Relaxed structures: In0.625Al0.0625Ga0.3125P/In0.625Al0.375P on GaAs(001)

Each layer is strained to the substrate's lattice, and an alloy is one quasirandom cell.

A superlattice of the two layers (Al9Ga7In32P48), relaxed in r2SCAN:
96
Lattice="7.9917 0 0 0 7.9917 0 0 0 34.7425" pbc="T T T"
In 0.01 0.012 0.72
Ga 3.987 0.011 0.723
Ga 0.008 3.988 0.701
Al 3.986 3.988 0.714
P 1.998 3.978 2.009
P 5.993 3.978 1.989
P 2.11 0.021 2.129
P 5.883 0.021 2.108
In 2.036 2.042 3.635
In 5.955 2.042 3.62
In 2.037 5.956 3.565
In 5.955 5.956 3.55
P 7.988 5.994 5.009
P 7.988 1.994 5.106
P 4 5.886 5.132
P 4 2.114 5.228
Ga 3.998 4.047 6.587
In 7.99 4.038 6.576
In 7.99 7.946 6.58
In 3.998 7.955 6.58
P 2.104 4.095 7.989
P 5.888 4.095 7.992
P 1.998 7.889 8.105
P 5.994 7.889 8.108
In 2.037 2.03 9.45
Ga 2.034 5.956 9.446
Ga 5.958 5.956 9.447
In 5.956 2.03 9.45
P 0 5.883 10.72
P 3.997 5.981 10.831
P 0 2.104 10.902
P 3.997 1.989 11.016
Al 3.998 4.026 12.218
Ga 7.99 4.041 12.207
Ga 3.997 7.94 12.223
In 7.99 7.943 12.216
P 1.999 4.03 13.499
P 5.993 4.03 13.507
P 2.107 7.964 13.612
P 5.884 7.964 13.62
In 2.035 2.037 15.055
In 5.956 2.037 15.068
In 2.037 5.958 15.117
In 5.955 5.959 15.13
P 0.006 1.995 16.536
P 0.006 5.995 16.582
P 3.989 2.112 16.656
P 3.989 5.884 16.702
In 0.013 0.012 18.083
In 3.984 0.014 18.08
In 0.013 3.982 18.081
Al 3.986 3.986 18.083
P 2.11 3.988 19.507
P 5.886 3.988 19.464
P 1.999 0.006 19.625
P 5.995 0.006 19.583
In 5.959 2.035 21.049
In 5.96 5.956 21.036
In 2.038 2.034 21.108
In 2.038 5.957 21.095
P 7.967 5.882 22.545
P 7.967 2.109 22.554
P 4.029 1.998 22.669
P 4.029 5.993 22.66
Al 4.034 3.998 23.948
Al 7.949 3.998 23.943
In 7.94 7.99 23.949
Al 4.038 7.99 23.954
P 1.996 3.997 25.147
P 2.103 0 25.261
P 5.989 3.997 25.337
P 5.876 0 25.45
In 2.036 2.036 26.719
Al 5.961 2.03 26.719
In 2.036 5.957 26.719
Al 5.961 5.962 26.719
P 7.892 2 28.062
P 7.892 5.994 28.06
P 4.103 2.109 28.18
P 4.103 5.884 28.178
In 4.036 -0.001 29.591
In 7.952 -0.001 29.588
Al 4.034 3.998 29.591
In 7.951 3.998 29.593
P 2.106 4.001 30.949
P 5.879 4.001 31.039
P 1.996 7.99 31.067
P 5.996 7.99 31.156
In 2.037 2.037 32.54
In 5.957 2.036 32.606
In 2.036 5.959 32.554
In 5.957 5.959 32.619
P 0.018 2.107 34.045
P 0.018 5.89 34.066
P 3.977 2.001 34.159
P 3.977 5.994 34.179
